Relaxed structures from a DFT study of a Si dangling bond (backed by three O) near the interface of SiO2 on Si(001) (model 4)

They can include metastable forms and reference structures, such as a clean host or a free molecule. Learned potentials proposed many of the starting structures, and made any amorphous part.

A periodic cell (H5O109Si165, charge -1), relaxed in r2SCAN:
279
Lattice="11.5491 0 0 0 11.5491 0 0.6552 -0.0234 34.7783" pbc="T T T"
Si 10.498 0.014 0.222
O 7.769 7.346 0.247
Si 6.174 11.211 0.36
O 9.926 1.501 0.523
Si 6.216 7.725 0.541
Si 1.317 0.005 0.772
Si 1.334 3.955 0.789
O 6.249 1.201 0.889
Si 10.492 4.205 0.924
O 5.556 6.346 1.081
Si 1.498 7.695 1.05
Si 10.653 7.715 1.056
O 9.701 10.75 1.378
O 5.914 3.773 1.658
Si 1.875 1.953 2.015
Si 9.829 2.268 2.007
Si 6.008 9.551 2.022
Si 5.983 2.2 2.166
Si 1.997 5.726 2.225
Si 1.949 9.697 2.154
Si 5.856 5.298 2.292
Si 9.957 5.916 2.348
Si 9.886 9.45 2.363
Si 3.919 1.881 3.33
Si 7.934 1.949 3.443
Si 4.01 9.598 3.351
Si 0.091 1.923 3.529
Si 7.884 5.726 3.479
Si 7.849 9.51 3.516
Si 3.933 5.632 3.578
Si 0.208 9.634 3.73
Si 0.224 5.755 3.76
Si 3.987 7.669 4.792
Si 4.005 11.52 4.755
Si 7.895 11.523 4.787
Si 3.93 3.705 4.883
Si 7.913 3.818 4.88
Si 7.819 7.617 4.893
Si 0.162 0.044 4.965
Si 0.149 3.779 4.984
Si 0.204 7.694 5.044
Si 5.939 11.538 6.143
Si 5.921 3.786 6.179
Si 5.884 7.654 6.213
Si 2.135 11.536 6.242
Si 2.079 3.756 6.315
Si 9.772 3.809 6.309
Si 2.155 7.68 6.306
Si 9.753 7.658 6.27
Si 9.755 11.526 6.257
Si 5.92 9.607 7.543
Si 5.94 1.883 7.57
Si 9.76 1.88 7.644
Si 2.114 5.722 7.624
Si 5.903 5.715 7.56
Si 9.775 5.743 7.634
Si 2.12 9.617 7.635
Si 9.762 9.588 7.609
Si 2.109 1.861 7.672
Si 7.826 5.736 8.942
Si 7.827 9.582 8.943
Si 4.048 1.898 8.991
Si 7.834 1.89 8.983
Si 11.701 1.868 8.99
Si 0.168 5.733 8.966
Si 4.028 5.716 8.985
Si 4.045 9.61 8.99
Si 11.703 9.58 8.962
Si 7.845 3.835 10.328
Si 11.708 3.813 10.338
Si 4.036 7.65 10.332
Si 11.715 7.646 10.33
Si 7.837 7.652 10.311
Si 7.832 11.493 10.31
Si 11.68 11.495 10.339
Si 4.039 3.814 10.372
Si 4.04 11.534 10.356
Si 2.085 3.807 11.7
Si 5.966 3.838 11.738
Si 9.77 3.845 11.693
Si 2.099 7.624 11.685
Si 5.948 7.638 11.718
Si 9.769 7.647 11.672
Si 2.076 11.495 11.663
Si 5.961 11.527 11.722
Si 9.737 11.511 11.682
Si 2.051 1.863 13.021
Si 9.705 1.911 13.025
Si 2.099 9.561 13.007
Si 5.923 9.58 13.04
Si 9.769 9.574 13.018
Si 6.02 1.913 13.081
Si 2.099 5.715 13.096
Si 5.976 5.739 13.143
Si 9.778 5.755 13.097
Si 4.034 1.803 14.288
Si 11.621 1.887 14.338
Si 11.721 9.589 14.337
Si 3.997 9.503 14.393
Si 7.848 9.612 14.371
Si 4.028 5.69 14.48
Si 11.708 5.768 14.461
Si 7.899 2.001 14.567
Si 7.899 5.773 14.551
Si 3.978 3.655 15.69
Si 11.605 3.781 15.733
Si 4.057 11.45 15.673
Si 7.932 11.509 15.742
Si 11.7 11.513 15.677
Si 3.987 7.625 15.836
Si 11.707 7.745 15.79
Si 7.84 7.769 15.815
Si 8.008 3.939 16.087
Si 2.111 0.282 16.903
Si 2.015 3.362 16.866
Si 5.993 0.039 17.018
Si 9.776 8.135 17.096
Si 9.844 11.252 17.09
O 6.786 3.995 17.215
Si 5.924 7.599 17.175
Si 2.046 7.718 17.19
O 2.048 1.828 17.446
Si 5.433 3.108 17.434
Si 9.963 3.968 17.43
O 5.941 1.575 17.539
O 9.829 9.694 17.609
H 5.963 6.255 17.805
O 1.973 4.331 18.162
O 2.167 10.894 18.216
O 6.092 10.636 18.347
O 9.912 0.718 18.368
O 9.731 7.18 18.414
Si 1.857 5.881 18.601
O 4.632 3.311 18.833
Si 2.451 9.422 18.826
Si 5.614 9.17 18.878
Si 9.844 2.221 18.998
Si 10.354 5.793 18.996
O 4.025 9.249 19.171
O 0.392 6.007 19.29
O 3.125 6.096 19.567
O 8.432 2.372 19.786
O 11.037 2.483 20.079
O 1.683 9.447 20.243
O 6.346 8.798 20.282
Si 4.576 2.797 20.377
O 9.66 5.536 20.434
O 5.432 6.367 20.713
O 0.921 0.453 20.787
O 3.602 1.581 20.831
O 6.031 2.242 20.751
Si 3.969 5.716 20.874
Si 7.56 2.412 21.143
O 4.129 4.133 21.175
Si 6.342 7.558 21.334
Si 11.71 1.751 21.36
Si 1.344 10.545 21.403
Si 10.314 9.285 21.531
O 7.821 7.017 21.567
Si 9.323 6.449 21.752
O 7.703 3.817 21.94
O 10.361 7.643 21.971
O 3.122 6.351 22.077
O 8.018 1.263 22.187
O 1.024 2.838 22.222
O 2.712 10.948 22.207
Si 3.611 0.758 22.275
O 11.727 9.886 22.299
O 10.615 1.171 22.38
O 9.064 9.846 22.516
H 4.974 0.371 22.633
O 5.678 7.97 22.752
O 9.341 5.463 23.06
Si 9.274 1.371 23.222
Si 8.433 4.158 23.345
O 3.051 1.782 23.422
Si 1.922 2.929 23.587
Si 2.85 5.988 23.612
O 2.562 4.407 23.792
O 9.277 2.871 23.854
O 1.559 6.866 24.047
Si 8.748 10.226 24.029
O 9.177 0.227 24.346
Si 5.391 7.548 24.28
O 7.158 10.154 24.335
O 4.199 6.453 24.413
O 7.325 4.45 24.496
O 1.041 2.644 24.932
O 6.747 6.946 24.958
O 9.523 9.208 25.013
O 5.037 8.872 25.146
Si 0.909 7.079 25.498
Si 7.237 5.572 25.641
Si 6.127 10.011 25.555
O 11.168 6.112 25.728
O 11.958 8.592 25.834
O 5.203 2.421 25.916
O 5.311 11.371 25.86
H 5.466 3.298 26.217
Si 10.452 9.042 26.304
O 8.648 5.674 26.403
Si 0.929 2.308 26.502
O 2.097 6.585 26.487
Si 5.5 1.119 26.807
O 11.262 1.283 26.78
O 6.134 5.128 26.767
Si 10.054 6.254 26.905
O 6.991 9.559 26.874
O 2.282 1.586 27.004
O 10.383 10.396 27.148
O 9.892 7.832 27.243
O 7.008 1.073 27.387
O 0.711 3.623 27.422
Si 10.647 0.253 27.857
O 2.691 10.692 27.922
Si 2.592 6.598 28.011
O 4.526 1.026 28.123
Si 5.723 5.929 28.124
O 4.13 6.125 28.136
Si 2.938 0.731 28.191
O 10.577 5.46 28.217
O 6.561 7.31 28.233
O 4.866 9.25 28.234
Si 6.441 8.928 28.253
O 9.341 0.953 28.482
O 2.461 8.118 28.528
Si 11.916 4.638 28.629
Si 7.816 1.355 28.742
Si 3.352 9.443 28.697
O 1.633 5.628 28.871
O 7.635 2.924 29.114
O 11.623 11.456 29.096
O 6.175 5.092 29.418
O 7.222 9.536 29.532
O 2.294 1.103 29.653
O 7.245 0.541 30.014
O 11.653 3.902 30.034
Si 6.736 3.771 30.144
Si 0.941 0.462 30.329
O 3.432 9.763 30.263
O 5.447 2.962 30.716
H 7.05 6.885 30.727
Si 7.301 10.641 30.722
O 11.6 1.545 31.127
Si 11.655 3.127 31.445
O 7.653 4.233 31.398
O 1.317 10.81 31.358
O 6.892 7.471 31.472
Si 2.538 9.774 31.59
O 8.671 10.585 31.602
O 6.032 10.523 31.715
O 2.01 8.292 32
Si 5.005 2.609 32.24
O 4.357 7.108 32.221
O 4.516 1.085 32.325
O 1.438 3.309 32.324
O 10.433 3.637 32.364
Si 5.909 7.013 32.664
O 3.585 10.237 32.728
Si 4.934 11.122 32.734
O 3.902 3.652 32.771
O 2.196 5.726 32.787
Si 2.868 7.194 32.845
Si 7.179 4.21 32.96
O 9.54 8.731 33.15
Si 9.212 10.314 33.108
O 6.308 2.861 33.182
Si 2.447 4.173 33.232
O 6.241 5.508 33.166
O 10.056 6.117 33.267
O 10.598 11.081 33.528
Si 10.01 4.519 33.664
O 8.441 4.178 33.947
O 6.149 8.041 33.899
Si 9.783 7.474 34.135
O 8.084 10.799 34.174
O 5.476 11.107 34.247
H 2.734 0.056 34.294
O 2.929 7.67 34.381

A periodic cell (H5O109Si165, net moment 1 μB), relaxed in r2SCAN:
279
Lattice="11.5491 0 0 0 11.5491 0 0.6552 -0.0234 34.7783" pbc="T T T"
Si 10.5 0.014 0.224
O 7.767 7.347 0.253
Si 6.175 11.212 0.36
O 9.932 1.503 0.523
Si 6.213 7.725 0.541
Si 1.32 0.005 0.772
Si 1.333 3.954 0.79
O 6.247 1.201 0.891
Si 10.49 4.205 0.925
O 5.553 6.347 1.085
Si 1.496 7.694 1.051
Si 10.651 7.715 1.055
O 9.707 10.757 1.388
O 5.912 3.774 1.664
Si 1.874 1.953 2.016
Si 9.829 2.267 2.007
Si 6.007 9.552 2.022
Si 5.982 2.2 2.166
Si 1.995 5.725 2.227
Si 1.948 9.696 2.154
Si 5.855 5.299 2.293
Si 9.956 5.916 2.35
Si 9.887 9.45 2.363
Si 3.917 1.883 3.33
Si 7.934 1.948 3.442
Si 4.008 9.599 3.35
Si 0.09 1.922 3.53
Si 7.883 5.725 3.48
Si 7.849 9.509 3.515
Si 3.931 5.633 3.578
Si 0.208 9.631 3.732
Si 0.223 5.754 3.761
Si 3.986 7.67 4.792
Si 4.003 11.521 4.754
Si 7.895 11.522 4.786
Si 3.929 3.706 4.883
Si 7.913 3.818 4.879
Si 7.819 7.618 4.893
Si 0.161 0.044 4.965
Si 0.148 3.778 4.984
Si 0.204 7.693 5.045
Si 5.938 11.54 6.141
Si 5.921 3.787 6.178
Si 5.883 7.656 6.211
Si 2.134 11.536 6.241
Si 2.079 3.756 6.315
Si 9.771 3.809 6.307
Si 2.155 7.68 6.307
Si 9.752 7.659 6.269
Si 9.755 11.526 6.257
Si 5.919 9.608 7.541
Si 5.94 1.884 7.569
Si 9.759 1.881 7.643
Si 2.114 5.721 7.624
Si 5.902 5.717 7.558
Si 9.774 5.744 7.632
Si 2.12 9.618 7.634
Si 9.761 9.589 7.608
Si 2.11 1.861 7.671
Si 7.825 5.738 8.939
Si 7.826 9.585 8.94
Si 4.048 1.898 8.991
Si 7.833 1.892 8.981
Si 11.7 1.868 8.988
Si 4.029 5.716 8.984
Si 11.716 5.734 8.963
Si 4.045 9.611 8.989
Si 11.702 9.581 8.96
Si 7.843 3.838 10.324
Si 11.706 3.814 10.334
Si 11.714 7.647 10.327
Si 4.036 7.651 10.33
Si 7.836 7.654 10.308
Si 7.832 11.496 10.307
Si 11.68 11.496 10.337
Si 4.04 3.816 10.371
Si 4.041 11.535 10.355
Si 2.084 3.809 11.696
Si 5.967 3.839 11.738
Si 9.767 3.846 11.689
Si 2.099 7.626 11.681
Si 5.949 7.64 11.716
Si 9.769 7.65 11.668
Si 2.075 11.497 11.66
Si 5.962 11.528 11.72
Si 9.736 11.513 11.68
Si 2.051 1.865 13.017
Si 9.704 1.913 13.023
Si 2.098 9.563 13.002
Si 5.925 9.581 13.038
Si 9.767 9.575 13.014
Si 6.022 1.913 13.079
Si 2.098 5.717 13.091
Si 5.976 5.742 13.141
Si 9.776 5.758 13.091
Si 4.034 1.806 14.283
Si 11.621 1.888 14.332
Si 11.719 9.593 14.331
Si 3.996 9.506 14.387
Si 7.848 9.612 14.372
Si 4.027 5.69 14.474
Si 7.9 5.778 14.549
Si 11.705 5.77 14.454
Si 7.899 1.998 14.565
Si 3.981 3.657 15.686
Si 11.614 3.783 15.726
Si 4.056 11.453 15.665
Si 7.929 11.507 15.748
Si 11.698 11.515 15.674
Si 3.986 7.627 15.825
Si 11.702 7.747 15.781
Si 7.837 7.773 15.822
Si 8.005 3.941 16.078
Si 2.111 0.285 16.895
Si 2.02 3.362 16.865
Si 5.984 0.044 17.018
Si 9.778 8.142 17.098
Si 9.844 11.255 17.091
O 6.79 3.999 17.213
Si 5.914 7.601 17.176
Si 2.044 7.709 17.174
O 2.049 1.828 17.446
Si 5.437 3.114 17.429
Si 9.965 3.966 17.415
O 5.94 1.58 17.539
O 9.839 9.699 17.633
H 5.949 6.26 17.812
O 1.978 4.328 18.165
O 2.168 10.893 18.209
O 9.913 0.714 18.382
O 9.75 7.201 18.432
O 6.066 10.642 18.351
Si 1.861 5.879 18.596
O 4.64 3.323 18.831
Si 2.442 9.413 18.801
Si 5.593 9.174 18.877
Si 9.839 2.227 18.993
Si 10.36 5.788 18.974
O 4.005 9.244 19.194
O 0.395 6.004 19.291
O 3.125 6.108 19.565
O 8.425 2.38 19.779
O 11.023 2.488 20.088
O 1.631 9.444 20.207
O 6.334 8.808 20.281
Si 4.575 2.808 20.371
O 9.658 5.525 20.413
O 5.434 6.365 20.718
O 0.903 0.451 20.774
O 3.603 1.586 20.821
O 6.027 2.253 20.762
Si 3.963 5.72 20.874
Si 7.558 2.426 21.138
O 4.119 4.137 21.172
Si 6.331 7.566 21.328
Si 11.702 1.756 21.362
Si 1.376 10.559 21.363
O 7.833 7.056 21.538
Si 9.302 6.424 21.721
Si 10.352 9.246 21.716
O 7.71 3.83 21.937
O 10.372 7.622 21.921
O 3.115 6.357 22.076
O 8.024 1.275 22.183
O 1.017 2.831 22.229
O 2.732 10.945 22.17
Si 3.624 0.767 22.264
O 11.758 9.889 22.283
O 10.616 1.143 22.378
O 9.08 9.854 22.542
H 4.985 0.376 22.625
O 5.689 7.97 22.755
O 9.334 5.481 23.049
Si 9.278 1.387 23.218
Si 8.434 4.167 23.346
O 3.043 1.77 23.415
Si 1.92 2.924 23.593
Si 2.849 5.984 23.612
O 9.302 2.888 23.836
O 2.563 4.401 23.783
O 1.555 6.861 24.049
Si 8.738 10.247 24.072
O 9.168 0.245 24.347
Si 5.393 7.542 24.283
O 7.154 10.15 24.342
O 4.2 6.448 24.406
O 7.334 4.45 24.498
O 1.043 2.64 24.936
O 6.752 6.941 24.954
O 9.551 9.219 25.002
O 5.034 8.868 25.142
Si 0.915 7.068 25.509
Si 6.116 10.006 25.569
Si 7.236 5.569 25.651
O 11.167 6.11 25.73
O 11.964 8.586 25.832
O 5.212 2.415 25.91
O 5.309 11.37 25.861
H 5.451 3.294 26.226
Si 10.465 9.042 26.314
O 8.65 5.672 26.403
Si 0.93 2.31 26.512
O 2.104 6.572 26.489
Si 5.502 1.118 26.812
O 11.262 1.285 26.782
O 6.131 5.127 26.768
Si 10.055 6.251 26.911
O 6.993 9.551 26.874
O 2.283 1.589 27.01
O 10.387 10.401 27.142
O 9.889 7.832 27.238
O 7.011 1.065 27.387
O 0.709 3.629 27.422
Si 10.65 0.256 27.864
O 2.697 10.694 27.922
Si 2.596 6.596 28.018
O 4.527 1.03 28.125
Si 5.725 5.925 28.132
O 4.132 6.123 28.142
Si 2.94 0.733 28.198
O 10.578 5.463 28.223
O 6.565 7.306 28.228
O 4.869 9.249 28.232
Si 6.443 8.923 28.26
O 9.34 0.948 28.484
O 2.461 8.12 28.517
Si 11.917 4.638 28.638
Si 7.815 1.351 28.747
Si 3.354 9.442 28.698
O 1.633 5.629 28.877
O 7.634 2.919 29.115
O 11.629 11.453 29.096
O 6.18 5.086 29.419
O 7.227 9.533 29.533
O 2.295 1.102 29.658
O 7.242 0.535 30.015
O 11.653 3.897 30.038
Si 6.737 3.764 30.15
Si 0.942 0.46 30.335
O 3.43 9.757 30.264
O 5.446 2.957 30.718
Si 7.302 10.637 30.727
H 7.083 6.864 30.752
O 11.597 1.541 31.128
O 7.653 4.229 31.402
O 1.318 10.806 31.36
Si 11.652 3.123 31.451
O 6.889 7.469 31.473
Si 2.537 9.769 31.593
O 8.672 10.585 31.605
O 6.031 10.515 31.716
O 2.009 8.287 32
Si 5.003 2.604 32.242
O 4.355 7.104 32.222
O 4.516 1.079 32.325
O 1.433 3.304 32.331
O 10.428 3.634 32.366
Si 5.907 7.01 32.666
O 3.585 10.232 32.731
Si 4.933 11.116 32.735
O 3.899 3.646 32.772
O 2.195 5.722 32.789
Si 2.867 7.19 32.846
Si 7.176 4.206 32.965
Si 9.214 10.313 33.111
O 6.304 2.857 33.185
Si 2.446 4.169 33.233
O 6.24 5.506 33.169
O 9.539 8.729 33.152
O 10.051 6.114 33.27
O 10.6 11.077 33.532
Si 10.005 4.516 33.666
O 6.145 8.04 33.9
O 8.438 4.174 33.953
Si 9.779 7.472 34.136
O 8.087 10.799 34.179
O 5.477 11.104 34.248
H 2.742 0.056 34.297
O 2.926 7.667 34.383

A periodic cell (H5O109Si165, net moment 1 μB), relaxed in r2SCAN:
279
Lattice="11.5491 0 0 0 11.5491 0 0.6552 -0.0234 34.7783" pbc="T T T"
O 7.726 7.338 0.241
Si 10.476 11.547 0.236
Si 6.126 11.198 0.37
O 9.902 1.489 0.511
Si 6.176 7.719 0.558
Si 1.323 3.935 0.753
Si 1.294 11.536 0.781
O 6.195 1.192 0.879
Si 10.487 4.196 0.915
Si 1.459 7.687 1.048
O 5.521 6.337 1.089
Si 10.617 7.711 1.06
O 9.665 10.742 1.383
O 5.886 3.766 1.65
Si 1.861 1.943 2.007
Si 9.81 2.261 1.999
Si 5.974 9.544 2.036
Si 5.955 2.193 2.166
Si 1.981 5.711 2.203
Si 1.925 9.68 2.16
Si 5.83 5.286 2.3
Si 9.932 5.903 2.343
Si 9.854 9.445 2.375
Si 3.899 1.873 3.339
Si 7.912 1.946 3.436
Si 3.981 9.588 3.367
Si 0.074 1.92 3.522
Si 7.861 5.717 3.481
Si 7.821 9.507 3.528
Si 3.907 5.622 3.582
Si 0.21 5.745 3.748
Si 0.183 9.627 3.735
Si 3.969 7.658 4.803
Si 3.984 11.515 4.766
Si 7.875 11.524 4.792
Si 3.908 3.699 4.893
Si 7.894 3.811 4.882
Si 7.801 7.609 4.898
Si 0.146 0.043 4.966
Si 0.133 3.774 4.984
Si 0.189 7.683 5.044
Si 5.904 3.783 6.186
Si 5.868 7.647 6.223
Si 5.922 11.537 6.152
Si 2.06 3.754 6.326
Si 9.755 3.807 6.311
Si 2.137 7.677 6.316
Si 9.737 7.652 6.275
Si 2.116 11.537 6.253
Si 9.739 11.526 6.261
Si 5.925 1.882 7.58
Si 2.1 5.72 7.636
Si 5.891 5.711 7.572
Si 9.761 5.74 7.643
Si 2.107 9.617 7.644
Si 5.909 9.604 7.551
Si 9.751 9.587 7.613
Si 2.094 1.86 7.686
Si 9.747 1.88 7.651
Si 4.037 1.901 9.005
Si 7.822 1.891 8.994
Si 11.686 1.871 9.003
Si 4.017 5.717 8.998
Si 7.815 5.734 8.958
Si 11.703 5.734 8.977
Si 4.037 9.613 9
Si 7.818 9.582 8.953
Si 11.69 9.582 8.971
Si 7.838 3.834 10.346
Si 11.705 7.65 10.341
Si 4.031 7.654 10.345
Si 7.831 7.654 10.326
Si 7.828 11.495 10.323
Si 4.033 3.818 10.391
Si 11.696 3.817 10.353
Si 4.036 11.537 10.372
Si 11.671 11.498 10.351
Si 2.076 3.814 11.712
Si 9.761 3.85 11.714
Si 2.092 7.631 11.693
Si 5.943 7.644 11.735
Si 9.764 7.653 11.688
Si 2.068 11.503 11.673
Si 5.96 11.533 11.741
Si 9.732 11.516 11.701
Si 5.961 3.841 11.761
Si 2.045 1.871 13.034
Si 9.704 1.917 13.048
Si 2.095 9.569 13.015
Si 9.765 9.579 13.039
Si 6.021 1.918 13.111
Si 2.097 5.724 13.104
Si 9.774 5.765 13.117
Si 5.927 9.586 13.062
Si 5.98 5.747 13.166
Si 4.023 1.809 14.308
Si 11.622 1.897 14.361
Si 3.991 9.52 14.404
Si 7.851 9.616 14.405
Si 11.721 9.601 14.353
Si 4.023 5.695 14.492
Si 11.711 5.778 14.474
Si 7.908 2.007 14.603
Si 7.906 5.794 14.586
Si 3.985 3.662 15.71
Si 4.036 11.459 15.7
Si 11.701 11.522 15.7
Si 11.64 3.797 15.755
Si 3.985 7.639 15.836
Si 11.697 7.754 15.802
Si 7.93 11.511 15.78
Si 7.844 7.785 15.873
Si 8.033 3.96 16.113
Si 2.098 0.285 16.948
Si 2.036 3.358 16.904
Si 5.973 0.06 17.028
Si 9.795 8.162 17.14
Si 9.852 11.263 17.112
Si 5.899 7.621 17.201
Si 2.045 7.715 17.19
O 6.815 4.016 17.253
Si 5.461 3.126 17.428
O 2.046 1.829 17.513
Si 10.011 4.011 17.462
O 5.953 1.593 17.569
O 9.855 9.717 17.696
H 5.937 6.299 17.88
O 2.001 4.324 18.216
O 2.116 10.898 18.284
O 9.942 0.727 18.412
O 6.01 10.677 18.385
O 9.824 7.243 18.503
Si 1.927 5.885 18.613
Si 2.401 9.407 18.842
O 4.684 3.334 18.856
Si 5.542 9.205 18.883
Si 9.874 2.243 18.996
Si 10.448 5.84 19.039
O 3.961 9.261 19.27
O 0.486 6.032 19.369
O 3.237 6.098 19.548
O 8.431 2.423 19.744
O 10.986 2.452 20.193
O 6.308 8.867 20.295
O 1.576 9.419 20.275
Si 4.624 2.804 20.377
O 9.801 5.666 20.542
O 5.563 6.357 20.749
O 3.633 1.599 20.85
O 6.06 2.22 20.808
Si 4.081 5.714 20.846
O 0.867 0.403 20.898
Si 7.596 2.463 21.105
O 4.218 4.141 21.198
Si 6.38 7.631 21.321
Si 11.731 1.763 21.436
Si 1.43 10.534 21.429
O 7.928 7.247 21.548
Si 9.331 6.523 21.812
O 7.74 3.882 21.893
O 3.245 6.365 22.058
O 8.131 1.351 22.174
O 1.103 2.855 22.219
O 2.818 10.92 22.166
Si 3.68 0.763 22.272
O 10.418 7.683 22.253
O 11.912 9.884 22.524
O 9.175 10.065 22.46
H 5.044 0.39 22.641
O 10.725 1.209 22.584
O 5.747 8.012 22.767
Si 10.516 9.179 22.754
O 9.242 5.58 23.131
Si 9.321 1.526 23.259
Si 8.372 4.234 23.334
O 3.063 1.718 23.448
Si 1.993 2.924 23.591
Si 2.986 5.949 23.574
O 2.704 4.372 23.768
O 9.296 3.014 23.872
O 1.67 6.806 24
Si 8.739 10.439 23.986
Si 5.468 7.559 24.285
O 9.085 0.39 24.408
O 7.223 4.461 24.446
O 4.299 6.444 24.412
O 10.03 9.364 24.515
O 7.305 10.012 24.457
O 1.072 2.714 24.921
O 6.838 6.978 24.956
O 5.099 8.872 25.169
Si 1.036 6.948 25.458
Si 7.23 5.56 25.624
O 11.222 6.075 25.591
Si 6.175 9.985 25.648
O 0.596 8.51 25.746
O 5.154 2.421 25.821
O 5.42 11.388 25.817
H 5.391 3.309 26.11
Si 10.665 9.047 26.097
O 8.693 5.587 26.311
Si 0.921 2.356 26.488
O 2.159 6.415 26.473
O 11.232 1.337 26.713
O 6.13 5.134 26.733
Si 10.081 6.253 26.74
Si 5.506 1.166 26.761
O 9.837 7.877 26.828
O 10.47 10.419 26.861
O 2.251 1.59 26.973
O 7.032 9.567 26.96
O 7.002 1.225 27.348
O 0.673 3.661 27.412
Si 10.66 0.234 27.742
O 2.736 10.674 27.827
Si 2.64 6.549 28.012
Si 2.935 0.715 28.137
O 4.516 1.033 28.05
O 10.649 5.634 28.119
Si 5.766 5.888 28.141
O 4.172 6.102 28.179
O 6.604 7.27 28.191
Si 6.462 8.875 28.323
O 4.891 9.215 28.255
O 9.3 0.79 28.363
O 2.469 8.105 28.383
Si 11.9 4.697 28.618
Si 3.353 9.424 28.646
Si 7.831 1.329 28.723
O 1.659 5.622 28.89
O 11.632 11.404 28.968
O 7.794 2.868 29.213
O 6.238 4.971 29.343
O 2.277 1.062 29.587
O 7.252 9.456 29.594
O 7.21 0.464 29.923
O 11.536 3.98 30
Si 0.902 0.447 30.247
Si 6.807 3.724 30.174
O 3.348 9.738 30.204
O 5.512 2.896 30.699
Si 7.28 10.621 30.738
O 11.548 1.573 30.962
H 7.642 7.192 31.344
O 1.254 10.806 31.289
Si 11.602 3.142 31.393
O 7.655 4.246 31.441
O 6.703 7.391 31.362
Si 2.478 9.769 31.554
O 8.643 10.602 31.616
O 5.984 10.53 31.687
O 1.962 8.285 31.959
Si 4.99 2.606 32.219
O 1.414 3.299 32.224
O 4.307 7.103 32.219
O 4.485 1.089 32.316
O 10.404 3.62 32.352
O 3.869 3.67 32.66
O 2.143 5.716 32.742
Si 5.85 7.002 32.681
O 3.534 10.249 32.668
Si 4.891 11.123 32.725
Si 2.809 7.186 32.829
Si 7.154 4.208 33.001
O 9.468 8.703 33.123
Si 9.178 10.301 33.132
O 6.262 2.87 33.196
Si 2.412 4.158 33.174
O 6.233 5.516 33.199
O 9.991 6.104 33.25
O 10.573 11.046 33.537
Si 9.989 4.504 33.669
O 6.103 8.033 33.909
O 8.424 4.145 33.971
Si 9.746 7.462 34.142
O 8.04 10.787 34.178
O 5.438 11.083 34.229
H 2.695 0.028 34.291
O 2.855 7.675 34.353
